Relaxed point defects in Zn2GaO2N (Cmc21)

Each is one defect in a periodic cell, named by the atoms that it adds and removes. Nearby atoms may have rearranged, and its site needn't be the most stable one. Unless it was free, the lattice is the bulk crystal's, which may come from another functional.

One interstitial C atom (CGa12N12O24Zn24, charge +2), loosely relaxed in r2SCAN:
73
Lattice="-9.6069 0 0 -4.8034 8.3851 0 0 0 -10.4584" pbc="T T T"
C -9.599 6.883 -10.172
O -6.366 1.82 -9.856
O -3.238 1.814 -9.852
O -11.16 4.541 -9.854
O -8.052 4.536 -9.857
O -12.834 7.371 -9.891
O -6.386 7.373 -9.892
N -9.602 1.859 -9.775
N -4.798 4.694 -9.771
N -9.625 7.823 -9.461
Ga -9.606 1.895 -7.891
Ga -4.805 4.708 -7.88
Zn -6.376 1.845 -7.811
Zn -3.237 1.842 -7.806
Zn -11.163 4.608 -7.82
Zn -8.06 4.606 -7.828
Zn -12.866 7.417 -7.845
Zn -6.367 7.422 -7.842
Ga -9.615 7.531 -7.387
O -8.06 0.939 -7.277
O -1.546 0.945 -7.275
O -6.345 3.759 -7.269
O -3.266 3.755 -7.267
N -9.611 3.641 -7.17
O -11.162 6.535 -7.232
O -8.066 6.535 -7.24
N -4.813 6.458 -7.179
N -4.807 0.959 -7.057
Zn -8.049 0.951 -5.256
Zn -1.536 0.954 -5.257
Ga -9.604 3.631 -5.29
Zn -6.337 3.748 -5.254
Ga -4.802 6.444 -5.297
Ga -4.801 0.943 -5.167
Zn -3.255 3.743 -5.249
Zn -11.197 6.511 -5.155
Zn -8.009 6.509 -5.159
O -11.143 4.598 -4.675
O -8.063 4.594 -4.678
O -12.883 7.419 -4.674
O -6.327 7.423 -4.678
O -6.366 1.847 -4.613
O -3.231 1.84 -4.614
N -9.602 7.514 -4.581
N -9.596 1.9 -4.543
N -4.796 4.71 -4.543
Ga -9.602 1.909 -2.661
Zn -11.16 4.55 -2.692
Zn -8.057 4.549 -2.695
Ga -4.802 4.707 -2.661
Zn -12.916 7.444 -2.687
Zn -6.302 7.449 -2.689
Ga -9.605 7.481 -2.686
Zn -6.385 1.831 -2.626
Zn -3.222 1.829 -2.628
O -11.18 6.522 -2.151
O -8.029 6.518 -2.16
O -8.065 0.94 -2.034
O -1.536 0.946 -2.035
O -6.339 3.743 -2.018
O -3.264 3.74 -2.017
N -4.803 0.843 -1.941
N -9.608 3.655 -1.922
N -4.807 6.45 -1.911
Zn -11.507 6.229 -0.27
Zn -7.707 6.227 -0.275
Ga -4.803 1.168 -0.127
Zn -8.064 0.911 -0.031
Zn -1.532 0.911 -0.033
Ga -9.605 3.597 -0.042
Zn -6.337 3.723 -0.004
Zn -3.262 3.72 -0.002
Ga -4.806 6.445 -0.027

One interstitial C atom (CGa12N12O24Zn24, charge +4), loosely relaxed in r2SCAN:
73
Lattice="-9.6069 0 0 -4.8034 8.3851 0 0 0 -10.4584" pbc="T T T"
Ga -4.811 0.908 -10.456
N -9.61 2.116 -9.981
O -11.132 4.678 -10.044
O -8.094 4.673 -10.047
O -6.383 1.872 -9.855
O -3.239 1.868 -9.855
O -12.908 7.495 -9.847
O -6.323 7.494 -9.849
N -4.806 4.744 -9.73
N -9.611 7.546 -9.75
C -9.614 2.676 -8.904
Zn -11.306 4.713 -8.019
Zn -7.93 4.71 -8.026
Ga -4.814 4.722 -7.853
Ga -9.621 7.525 -7.875
Zn -6.367 1.833 -7.833
Zn -3.279 1.831 -7.833
N -9.626 3.315 -7.83
Zn -12.873 7.408 -7.826
Zn -6.37 7.404 -7.827
O -6.398 3.757 -7.288
O -3.23 3.753 -7.288
O -11.135 6.494 -7.292
O -8.108 6.491 -7.295
O -8.015 0.901 -7.12
N -4.823 0.876 -7.137
O -1.628 0.897 -7.121
N -4.817 6.467 -7.13
Ga -9.628 1.67 -6.715
Ga -4.818 0.881 -5.257
Zn -6.329 3.756 -5.273
Zn -3.293 3.75 -5.271
Ga -4.814 6.442 -5.251
Zn -11.147 6.566 -5.276
Zn -8.087 6.564 -5.279
Zn -7.83 0.828 -5.031
Zn -1.803 0.824 -5.027
N -9.621 1.884 -4.75
O -11.202 4.653 -4.705
O -8.035 4.652 -4.711
O -6.308 1.885 -4.59
O -3.325 1.878 -4.586
O -12.872 7.361 -4.594
O -6.368 7.36 -4.595
Ga -9.618 3.776 -4.52
N -4.809 4.706 -4.534
N -9.615 7.518 -4.538
Ga -9.623 1.803 -2.706
Ga -4.813 4.734 -2.657
Zn -11.368 4.761 -2.651
Zn -7.869 4.757 -2.659
Ga -9.618 7.552 -2.653
Zn -6.318 1.877 -2.585
Zn -3.326 1.877 -2.581
Zn -12.874 7.389 -2.589
Zn -6.364 7.389 -2.587
N -9.619 3.703 -2.335
O -8.086 0.978 -2.066
O -1.551 0.979 -2.066
O -6.338 3.77 -2.016
O -3.289 3.766 -2.012
O -11.145 6.586 -2.014
O -8.091 6.58 -2.019
N -4.822 0.883 -1.874
N -4.816 6.465 -1.89
Ga -9.614 4.053 -0.476
Zn -7.928 0.915 -0.079
Zn -1.689 0.914 -0.077
Zn -6.309 3.774 -0.019
Zn -3.302 3.773 -0.013
Ga -4.811 6.477 -0.011
Zn -11.184 6.671 -0.007
Zn -8.041 6.668 -0.012

One interstitial C atom (CGa12N12O24Zn24), loosely relaxed in r2SCAN:
73
Lattice="-9.6069 0 0 -4.8034 8.3851 0 0 0 -10.4584" pbc="T T T"
Ga -4.825 6.49 -10.453
Zn -11.163 6.58 -10.454
Zn -8.102 6.576 -10.456
Zn -6.383 3.787 -10.446
Zn -3.248 3.785 -10.444
O -6.398 1.856 -9.842
O -3.257 1.853 -9.845
O -11.21 4.732 -9.802
O -8.032 4.729 -9.803
N -4.816 4.719 -9.765
O -12.864 7.375 -9.797
O -6.401 7.365 -9.794
N -9.63 7.564 -9.752
C -9.627 2.133 -9.746
Ga -4.83 4.728 -7.883
Ga -9.634 7.529 -7.861
Ga -9.635 1.881 -7.769
Zn -6.409 1.855 -7.79
Zn -3.254 1.851 -7.793
Zn -11.164 4.638 -7.778
Zn -8.103 4.635 -7.779
Zn -12.875 7.438 -7.777
Zn -6.395 7.439 -7.776
O -3.289 3.774 -7.252
N -4.832 0.894 -7.161
O -8.073 0.954 -7.154
O -1.587 0.956 -7.151
O -6.368 3.778 -7.247
O -11.156 6.566 -7.228
O -8.111 6.563 -7.231
N -9.634 3.647 -7.065
N -4.832 6.463 -7.141
Ga -4.829 0.888 -5.278
Ga -4.826 6.464 -5.262
Ga -9.632 3.649 -5.168
Zn -6.37 3.787 -5.227
Zn -3.281 3.788 -5.23
Zn -11.162 6.569 -5.211
Zn -8.096 6.567 -5.213
Zn -8.107 0.988 -5.108
Zn -1.55 0.992 -5.108
O -6.351 1.871 -4.675
O -3.31 1.873 -4.674
O -12.892 7.415 -4.652
O -6.369 7.417 -4.659
O -11.182 4.656 -4.631
O -8.081 4.654 -4.631
N -4.825 4.736 -4.5
N -9.628 7.549 -4.505
N -9.63 1.946 -4.35
Zn -6.321 1.923 -2.678
Zn -3.354 1.926 -2.678
Zn -12.883 7.416 -2.652
Zn -6.382 7.412 -2.662
Zn -11.186 4.673 -2.624
Zn -8.077 4.669 -2.628
Ga -4.826 4.769 -2.614
Ga -9.631 7.568 -2.619
Ga -9.64 1.916 -2.376
O -7.935 0.941 -2.159
O -1.737 0.938 -2.172
O -6.368 3.807 -2.007
O -3.284 3.806 -2.007
O -11.166 6.591 -2.008
O -8.095 6.588 -2.011
N -4.835 0.928 -1.883
N -9.632 3.783 -1.89
N -4.831 6.516 -1.885
N -9.647 1.308 -0.264
Zn -7.774 0.72 -0.196
Zn -1.9 0.693 -0.213
Ga -4.828 0.932 -0.002
Ga -9.62 3.933 -0.019

One interstitial C atom (CGa12N12O24Zn24, charge +1, atomic moments summing to 0.8 μB), loosely relaxed in r2SCAN:
73
Lattice="-9.6069 0 0 -4.8034 8.3851 0 0 0 -10.4584" pbc="T T T"
Zn -6.375 3.773 -10.453
Zn -8.104 6.554 -10.451
N -9.622 1.219 -10.379
Zn -3.272 3.773 -10.447
Zn -11.15 6.559 -10.448
O -6.398 1.842 -9.865
O -3.254 1.843 -9.859
O -11.197 4.685 -9.823
O -8.064 4.676 -9.826
N -4.826 4.708 -9.751
O -12.86 7.358 -9.826
O -6.402 7.363 -9.826
N -9.625 7.549 -9.749
C -9.636 2.128 -9.567
Ga -4.832 4.736 -7.868
Ga -9.633 7.545 -7.856
Zn -6.397 1.869 -7.814
Zn -3.269 1.871 -7.81
Zn -11.189 4.677 -7.787
Zn -8.078 4.673 -7.79
Zn -12.883 7.453 -7.802
Zn -6.389 7.455 -7.8
Ga -9.633 1.964 -7.576
N -4.833 0.912 -7.16
O -8.076 0.979 -7.184
O -1.585 0.981 -7.183
O -6.375 3.783 -7.246
O -3.284 3.785 -7.248
O -11.167 6.594 -7.236
O -8.099 6.589 -7.237
N -9.634 3.754 -7.051
N -4.833 6.482 -7.148
Ga -4.828 0.896 -5.276
Ga -4.829 6.47 -5.267
Ga -9.63 3.728 -5.167
Zn -6.372 3.788 -5.225
Zn -3.28 3.79 -5.224
Zn -11.169 6.578 -5.22
Zn -8.092 6.575 -5.218
Zn -8.067 0.973 -5.135
Zn -1.59 0.974 -5.136
O -6.353 1.872 -4.659
O -3.306 1.873 -4.657
O -12.896 7.426 -4.653
O -6.369 7.429 -4.653
O -11.188 4.672 -4.606
O -8.073 4.669 -4.604
N -9.631 1.958 -4.499
N -4.826 4.741 -4.51
N -9.63 7.55 -4.516
Zn -6.33 1.907 -2.664
Zn -3.333 1.907 -2.664
Zn -12.887 7.395 -2.662
Zn -6.381 7.398 -2.66
Ga -9.635 1.927 -2.599
Zn -11.197 4.664 -2.605
Zn -8.075 4.661 -2.605
Ga -4.829 4.755 -2.626
Ga -9.631 7.555 -2.633
O -8.023 0.963 -2.157
O -1.637 0.965 -2.152
O -6.37 3.792 -2.008
O -3.289 3.79 -2.005
O -11.165 6.583 -2.006
O -8.098 6.579 -2.009
N -4.831 0.913 -1.888
N -9.637 3.699 -1.902
N -4.831 6.502 -1.891
Zn -7.731 0.684 -0.24
Zn -1.914 0.692 -0.233
Ga -4.823 0.913 -0.005
Ga -9.635 3.899 -0.047
Ga -4.828 6.46 -0.005

One interstitial C atom (CGa12N12O24Zn24, charge +3, atomic moments summing to 0.6 μB), loosely relaxed in r2SCAN:
73
Lattice="-9.6069 0 0 -4.8034 8.3851 0 0 0 -10.4584" pbc="T T T"
N -9.613 2.113 -9.981
O -11.137 4.68 -10.037
O -8.093 4.675 -10.038
O -6.382 1.875 -9.854
O -3.242 1.87 -9.856
O -12.911 7.494 -9.846
N -9.612 7.549 -9.75
O -6.322 7.493 -9.849
N -4.807 4.743 -9.732
C -9.615 2.669 -8.901
Zn -11.296 4.709 -8.013
Zn -7.937 4.71 -8.015
Ga -4.812 4.721 -7.855
Ga -9.619 7.527 -7.875
Zn -6.367 1.835 -7.835
Zn -3.276 1.831 -7.837
N -9.621 3.317 -7.832
Zn -12.869 7.406 -7.827
Zn -6.369 7.404 -7.829
O -6.394 3.757 -7.286
O -3.23 3.752 -7.289
O -11.131 6.497 -7.29
O -8.107 6.497 -7.29
O -8.01 0.897 -7.124
N -4.822 0.879 -7.137
O -1.631 0.894 -7.127
N -4.815 6.466 -7.131
Ga -9.626 1.67 -6.72
Ga -4.818 0.882 -5.257
Zn -6.331 3.755 -5.274
Zn -3.291 3.75 -5.274
Ga -4.815 6.443 -5.252
Zn -11.148 6.567 -5.275
Zn -8.088 6.566 -5.279
Zn -7.835 0.829 -5.034
Zn -1.799 0.826 -5.034
N -9.622 1.877 -4.752
O -11.207 4.657 -4.711
O -8.033 4.654 -4.717
O -6.309 1.885 -4.589
O -3.326 1.879 -4.587
O -12.872 7.36 -4.592
O -6.369 7.359 -4.593
Ga -9.621 3.772 -4.525
N -4.81 4.707 -4.535
N -9.617 7.521 -4.536
Ga -9.621 1.798 -2.707
Ga -4.814 4.733 -2.658
Zn -11.364 4.757 -2.657
Zn -7.873 4.753 -2.662
Ga -9.618 7.551 -2.651
Zn -6.322 1.876 -2.583
Zn -3.32 1.877 -2.583
Zn -12.873 7.391 -2.587
Zn -6.365 7.393 -2.585
N -9.62 3.7 -2.344
O -8.083 0.974 -2.058
O -1.552 0.977 -2.06
O -6.337 3.769 -2.016
O -3.29 3.767 -2.014
O -11.145 6.584 -2.012
O -8.09 6.579 -2.019
N -4.82 0.885 -1.877
N -4.816 6.464 -1.89
Ga -9.615 4.057 -0.478
Zn -7.932 0.918 -0.073
Zn -1.686 0.917 -0.071
Ga -4.811 0.91 0
Zn -6.318 3.777 -0.015
Zn -3.298 3.775 -0.014
Ga -4.812 6.476 -0.011
Zn -11.186 6.667 -0.003
Zn -8.041 6.664 -0.009

One interstitial Ni atom (Ga12N12NiO24Zn24, charge +2, atomic moments summing to 1.9 μB), loosely relaxed in r2SCAN:
73
Lattice="-9.6069 0 0 -4.8034 8.3851 0 0 0 -10.4584" pbc="T T T"
Zn -11.175 6.572 -10.451
O -6.371 1.839 -9.877
O -3.207 1.869 -9.85
O -11.144 4.558 -9.851
O -8.046 4.64 -9.884
O -12.892 7.439 -9.872
O -6.351 7.414 -9.876
N -4.808 4.719 -9.783
N -9.684 1.966 -9.733
N -9.608 7.513 -9.75
Ni -1.721 2.835 -8.812
Zn -6.339 1.868 -7.868
Zn -8.042 4.642 -7.87
Ga -4.8 4.721 -7.904
Zn -12.882 7.412 -7.859
Zn -6.363 7.41 -7.862
Ga -9.6 7.515 -7.869
Ga -9.423 1.835 -7.8
Zn -3.4 1.733 -7.609
Zn -11.111 4.86 -7.619
O -1.527 1.015 -7.341
O -3.201 3.731 -7.337
O -6.34 3.762 -7.283
O -8.074 6.548 -7.265
O -7.976 0.911 -7.212
N -9.633 3.64 -7.217
N -4.809 6.458 -7.161
O -11.162 6.665 -7.182
N -4.916 0.822 -7.072
Ga -9.609 3.652 -5.28
Zn -6.356 3.735 -5.251
Ga -4.807 6.457 -5.272
Ga -4.848 0.848 -5.186
Zn -8.021 0.927 -5.17
Zn -1.551 0.935 -5.232
Zn -3.257 3.738 -5.222
Zn -8.068 6.543 -5.232
Zn -11.171 6.581 -5.138
O -3.264 1.815 -4.687
O -11.15 4.622 -4.706
O -8.075 4.612 -4.707
O -6.353 7.417 -4.683
O -6.353 1.841 -4.595
N -9.603 1.904 -4.583
N -4.807 4.703 -4.576
O -12.89 7.409 -4.612
N -9.596 7.494 -4.484
Zn -3.258 1.83 -2.654
Ga -9.604 1.925 -2.692
Zn -8.042 4.646 -2.68
Zn -11.153 4.655 -2.663
Ga -4.821 4.73 -2.692
Zn -6.364 7.409 -2.662
Zn -6.356 1.848 -2.577
Zn -12.867 7.43 -2.592
Ga -9.599 7.512 -2.604
O -1.538 0.96 -2.089
O -3.256 3.762 -2.113
O -8.085 0.975 -2.015
N -9.6 3.68 -1.982
O -6.349 3.772 -2.05
O -11.151 6.548 -1.997
O -8.058 6.542 -2.031
N -4.791 0.889 -1.897
N -4.818 6.463 -1.936
Zn -3.345 3.8 -0.163
Zn -1.528 0.854 -0.127
Ga -9.524 3.713 -0.124
Ga -4.819 6.459 -0.056
Ga -4.809 0.88 -0.019
Zn -8.076 0.958 -0.02
Zn -6.347 3.762 -0.043
Zn -8.059 6.557 -0.024

One interstitial Ni atom (Ga12N12NiO24Zn24, charge +4), loosely relaxed in r2SCAN:
73
Lattice="-9.6069 0 0 -4.8034 8.3851 0 0 0 -10.4584" pbc="T T T"
Zn -6.288 3.69 -10.454
Zn -3.276 3.677 -10.456
O -6.33 1.766 -9.871
O -3.259 1.771 -9.866
O -12.881 7.419 -9.866
O -6.336 7.404 -9.893
N -9.606 1.894 -9.811
O -10.945 4.724 -9.773
O -8.129 4.656 -9.812
N -4.773 4.696 -9.74
N -9.611 7.337 -9.712
Ni -9.537 5.526 -8.732
Zn -6.375 1.801 -7.859
Zn -3.235 1.817 -7.856
Ga -9.633 1.918 -7.939
Ga -4.786 4.714 -7.852
Zn -6.372 7.43 -7.891
Zn -12.929 7.469 -7.859
Ga -9.677 7.694 -7.784
Zn -7.805 4.41 -7.589
Zn -11.388 4.567 -7.584
O -8.211 6.424 -7.461
O -8.09 1.001 -7.284
O -1.542 0.962 -7.29
N -9.616 3.771 -7.278
O -11.163 6.546 -7.314
O -6.193 3.658 -7.156
O -3.35 3.682 -7.167
N -4.845 6.46 -7.153
N -4.799 0.971 -7.089
Zn -8.039 0.962 -5.254
Zn -1.566 0.953 -5.255
Ga -9.609 3.707 -5.288
Ga -4.814 6.453 -5.258
Ga -4.798 0.895 -5.2
Zn -8.055 6.533 -5.226
Zn -11.202 6.563 -5.208
Zn -6.294 3.695 -5.114
Zn -3.281 3.701 -5.123
O -11.16 4.631 -4.713
O -8.041 4.62 -4.732
O -12.893 7.437 -4.68
O -6.372 7.415 -4.706
O -6.35 1.801 -4.576
O -3.255 1.809 -4.581
N -9.61 1.942 -4.639
N -9.611 7.489 -4.594
N -4.792 4.729 -4.481
Ga -9.61 1.912 -2.734
Zn -11.176 4.625 -2.668
Zn -8.026 4.616 -2.677
Zn -12.891 7.437 -2.66
Zn -6.336 7.429 -2.679
Ga -9.613 7.47 -2.703
Zn -6.363 1.804 -2.565
Zn -3.243 1.803 -2.569
Ga -4.796 4.71 -2.6
O -1.517 0.949 -2.073
O -8.087 0.958 -2.068
O -11.17 6.539 -2.09
O -8.053 6.534 -2.093
N -9.602 3.672 -2.016
O -6.346 3.739 -1.981
O -3.243 3.742 -1.973
N -4.802 0.805 -1.901
N -4.813 6.469 -1.921
Ga -9.577 3.566 -0.163
Zn -8.067 0.927 -0.056
Zn -1.531 0.923 -0.064
Zn -11.258 6.605 -0.132
Zn -7.958 6.586 -0.143
Ga -4.791 0.828 -0.035
Ga -4.791 6.451 -0.041

One interstitial Ni atom (Ga12N12NiO24Zn24), loosely relaxed in r2SCAN:
73
Lattice="-9.6069 0 0 -4.8034 8.3851 0 0 0 -10.4584" pbc="T T T"
Zn -6.357 3.748 -10.453
Zn -8.099 6.523 -10.453
O -6.432 1.833 -9.884
O -8.079 4.615 -9.887
O -11.109 4.794 -9.884
O -6.34 7.278 -9.871
O -12.89 7.445 -9.886
N -9.611 1.923 -9.759
N -4.81 4.71 -9.767
N -9.59 7.563 -9.756
O -3.666 2.083 -9.639
Ni -1.851 2.196 -9.633
Zn -6.35 1.846 -7.862
Zn -11.167 4.631 -7.869
Zn -8.055 4.631 -7.867
Ga -4.785 4.711 -7.885
Zn -12.85 7.429 -7.856
Ga -9.61 7.534 -7.871
Ga -9.626 1.912 -7.825
Zn -6.361 7.442 -7.846
Zn -3.275 1.845 -7.669
O -8.058 0.96 -7.277
O -6.34 3.765 -7.276
O -11.144 6.56 -7.264
O -8.071 6.552 -7.283
O -1.527 0.923 -7.151
N -9.606 3.684 -7.162
O -3.257 3.801 -7.193
N -4.799 6.467 -7.185
N -4.848 0.867 -7.091
Zn -8.028 0.959 -5.265
Ga -9.593 3.694 -5.282
Zn -6.348 3.755 -5.258
Zn -8.068 6.549 -5.271
Ga -4.783 6.456 -5.31
Zn -11.143 6.561 -5.252
Ga -4.812 0.873 -5.218
Zn -1.535 0.955 -5.151
Zn -3.236 3.767 -5.193
O -8.051 4.642 -4.653
O -12.865 7.427 -4.663
O -6.342 7.39 -4.696
O -6.346 1.85 -4.623
O -3.264 1.841 -4.619
N -9.561 1.946 -4.577
O -11.128 4.649 -4.646
N -4.809 4.727 -4.549
N -9.594 7.507 -4.516
Ga -9.557 1.967 -2.709
Ga -4.808 4.732 -2.673
Zn -6.363 7.32 -2.727
Zn -12.861 7.447 -2.65
Zn -6.334 1.861 -2.61
Zn -3.231 1.866 -2.587
Zn -8.044 4.642 -2.635
Zn -11.14 4.676 -2.632
Ga -9.591 7.539 -2.636
O -1.489 0.903 -2.258
O -3.25 3.798 -2.075
O -8.055 0.98 -2.048
O -6.336 3.778 -2.027
O -11.147 6.594 -2.046
O -8.063 6.555 -2.024
N -4.782 0.901 -1.901
N -9.601 3.689 -1.947
N -4.793 6.479 -1.927
Zn -1.275 0.514 -0.389
Ga -9.641 3.708 -0.065
Zn -3.237 3.882 -0.072
Ga -4.839 0.919 -0.013
Zn -8.071 0.962 -0.032
Ga -4.766 6.406 -0.04
Zn -11.146 6.661 -0.03

One interstitial Ni atom (Ga12N12NiO24Zn24, charge +1, atomic moments summing to 1 μB), loosely relaxed in r2SCAN:
73
Lattice="-9.6069 0 0 -4.8034 8.3851 0 0 0 -10.4584" pbc="T T T"
O -6.418 1.842 -9.875
O -8.073 4.623 -9.879
O -11.142 4.705 -9.895
O -6.34 7.329 -9.866
O -12.893 7.442 -9.884
N -4.832 4.709 -9.751
N -9.601 7.545 -9.751
N -9.626 1.912 -9.746
O -3.578 2.028 -9.676
Ni -1.816 2.23 -9.616
Zn -8.043 4.641 -7.85
Ga -4.794 4.714 -7.867
Zn -12.847 7.42 -7.851
Ga -9.611 7.528 -7.863
Ga -9.586 1.905 -7.782
Zn -6.348 1.854 -7.849
Zn -11.162 4.653 -7.844
Zn -6.361 7.438 -7.829
Zn -3.297 1.85 -7.624
O -8.044 0.949 -7.273
O -6.341 3.764 -7.265
O -11.144 6.56 -7.258
O -8.069 6.557 -7.282
O -1.534 0.947 -7.197
N -9.603 3.686 -7.173
O -3.251 3.795 -7.211
N -4.799 6.471 -7.179
N -4.856 0.861 -7.091
Ga -9.593 3.699 -5.287
Ga -4.784 6.461 -5.301
Zn -8.071 6.553 -5.266
Zn -8.02 0.948 -5.25
Ga -4.821 0.869 -5.213
Zn -1.541 0.957 -5.176
Zn -6.349 3.755 -5.245
Zn -3.238 3.771 -5.195
Zn -11.147 6.562 -5.237
O -11.13 4.645 -4.651
O -8.055 4.644 -4.66
O -6.344 7.403 -4.706
O -6.348 1.849 -4.618
O -3.264 1.84 -4.637
N -9.566 1.943 -4.6
N -4.807 4.729 -4.551
O -12.867 7.425 -4.649
N -9.598 7.506 -4.509
Ga -9.553 1.968 -2.736
Ga -4.816 4.741 -2.677
Zn -6.37 7.327 -2.741
Zn -6.341 1.863 -2.611
Zn -3.251 1.863 -2.618
Zn -11.142 4.677 -2.644
Zn -8.041 4.653 -2.648
Zn -12.861 7.443 -2.638
Ga -9.599 7.534 -2.63
O -1.496 0.927 -2.247
O -3.253 3.791 -2.081
O -8.068 0.983 -2.035
N -9.598 3.686 -1.962
O -6.341 3.781 -2.031
O -11.151 6.583 -2.026
O -8.062 6.561 -2.02
N -4.788 0.901 -1.897
N -4.806 6.486 -1.92
Zn -1.218 0.504 -0.426
Ga -9.59 3.74 -0.098
Zn -3.302 3.903 -0.117
Ga -4.861 0.896 -0.017
Zn -8.045 0.954 -0.027
Zn -6.363 3.752 -0.012
Ga -4.779 6.406 -0.033
Zn -8.091 6.538 -0.001
Zn -11.155 6.617 -0.014

One interstitial Ni atom (Ga12N12NiO24Zn24, charge +3, atomic moments summing to 1.1 μB), loosely relaxed in r2SCAN:
73
Lattice="-9.6069 0 0 -4.8034 8.3851 0 0 0 -10.4584" pbc="T T T"
Zn -3.262 3.703 -10.452
Zn -6.344 3.724 -10.445
O -6.34 1.788 -9.872
O -3.261 1.784 -9.873
O -8.119 4.632 -9.865
O -12.877 7.412 -9.874
O -6.337 7.407 -9.883
N -9.605 1.881 -9.804
O -11.054 4.654 -9.849
N -4.791 4.69 -9.753
N -9.61 7.409 -9.731
Ni -9.549 5.514 -8.763
Zn -6.367 1.816 -7.864
Zn -3.234 1.817 -7.863
Ga -9.619 1.916 -7.927
Ga -4.791 4.718 -7.871
Zn -12.89 7.448 -7.861
Zn -6.363 7.422 -7.872
Ga -9.637 7.684 -7.803
Zn -7.833 4.458 -7.589
Zn -11.374 4.55 -7.628
O -8.138 6.489 -7.366
O -8.072 0.984 -7.279
O -1.537 0.963 -7.283
O -11.128 6.538 -7.312
N -9.617 3.73 -7.241
O -6.216 3.679 -7.162
O -3.351 3.685 -7.173
N -4.817 6.46 -7.157
N -4.798 0.966 -7.089
Zn -8.036 0.944 -5.26
Zn -1.559 0.938 -5.258
Ga -9.607 3.675 -5.294
Ga -4.802 6.45 -5.272
Ga -4.795 0.888 -5.204
Zn -8.056 6.529 -5.243
Zn -11.177 6.551 -5.226
Zn -6.303 3.707 -5.126
Zn -3.275 3.705 -5.139
O -11.157 4.618 -4.701
O -8.05 4.612 -4.711
O -12.876 7.424 -4.669
O -6.362 7.405 -4.689
O -6.354 1.804 -4.588
O -3.247 1.812 -4.592
N -9.605 1.914 -4.611
N -9.607 7.492 -4.574
N -4.79 4.726 -4.488
Ga -9.611 1.905 -2.718
Zn -11.177 4.623 -2.663
Zn -8.046 4.621 -2.662
Zn -6.345 7.429 -2.676
Ga -9.617 7.492 -2.69
Zn -6.365 1.827 -2.573
Zn -3.247 1.818 -2.57
Ga -4.806 4.709 -2.605
Zn -12.887 7.436 -2.649
O -1.529 0.944 -2.064
O -8.075 0.958 -2.06
O -11.169 6.54 -2.087
O -8.058 6.545 -2.091
N -9.613 3.661 -2.006
O -6.356 3.749 -2.002
O -3.253 3.75 -1.998
N -4.807 0.835 -1.911
N -4.816 6.472 -1.918
Ga -9.603 3.567 -0.145
Zn -11.241 6.582 -0.117
Zn -7.97 6.588 -0.126
Ga -4.802 0.835 -0.032
Zn -8.058 0.925 -0.04
Zn -1.541 0.923 -0.044
Ga -4.798 6.443 -0.029

One interstitial F atom (FGa12N12O24Zn24, charge -1), loosely relaxed in r2SCAN:
73
Lattice="-9.6069 0 0 -4.8034 8.3851 0 0 0 -10.4584" pbc="T T T"
Zn -1.522 0.988 -10.439
Zn -6.309 3.749 -10.438
Zn -3.173 3.723 -10.414
O -3.32 1.754 -10.037
O -11.078 4.74 -10.004
O -6.316 1.831 -9.884
O -8.025 4.634 -9.883
O -12.844 7.416 -9.871
O -6.321 7.419 -9.88
N -9.483 1.884 -9.822
N -9.591 7.512 -9.787
N -4.749 4.705 -9.745
F -1.804 2.834 -8.657
Zn -6.369 1.855 -7.857
Ga -9.67 1.969 -7.911
Zn -8.041 4.656 -7.859
Zn -6.35 7.441 -7.854
Ga -9.607 7.537 -7.905
Zn -3.261 1.859 -7.827
Zn -11.159 4.656 -7.814
Ga -4.79 4.741 -7.85
Zn -12.874 7.465 -7.85
O -8.07 0.99 -7.277
O -6.34 3.776 -7.267
O -11.151 6.588 -7.276
O -8.068 6.576 -7.282
N -4.801 0.898 -7.167
O -1.5 0.888 -7.174
N -9.541 3.711 -7.11
O -3.337 3.845 -7.098
N -4.809 6.49 -7.143
Ga -4.783 0.879 -5.276
Zn -8.061 0.968 -5.273
Zn -6.334 3.768 -5.255
Zn -11.151 6.538 -5.255
Zn -8.031 6.544 -5.261
Ga -4.802 6.465 -5.26
Zn -1.527 0.96 -5.207
Ga -9.573 3.674 -5.247
Zn -3.246 3.766 -5.148
O -6.337 1.843 -4.689
O -12.86 7.427 -4.661
O -3.256 1.825 -4.616
O -11.119 4.639 -4.618
O -8.033 4.643 -4.622
O -6.339 7.418 -4.621
N -9.59 7.503 -4.583
N -9.584 1.928 -4.517
N -4.814 4.734 -4.496
Zn -6.363 1.856 -2.672
Ga -9.6 7.508 -2.7
Zn -3.251 1.832 -2.581
Ga -9.586 1.924 -2.636
Zn -11.143 4.629 -2.587
Zn -8.034 4.639 -2.611
Ga -4.795 4.723 -2.617
Zn -12.864 7.423 -2.644
Zn -6.344 7.433 -2.604
O -8.039 0.948 -2.067
O -11.144 6.568 -2.085
N -4.84 0.86 -1.987
O -1.524 0.966 -2.035
O -6.331 3.754 -2.01
O -3.251 3.757 -2.029
O -8.062 6.562 -2.042
N -9.578 3.671 -1.928
N -4.794 6.472 -1.901
Ga -4.828 0.843 -0.103
Zn -11.136 6.591 -0.059
Zn -7.983 0.927 -0.044
Ga -9.582 3.663 -0.034
Ga -4.772 6.455 -0.015
Zn -8.038 6.553 -0.007
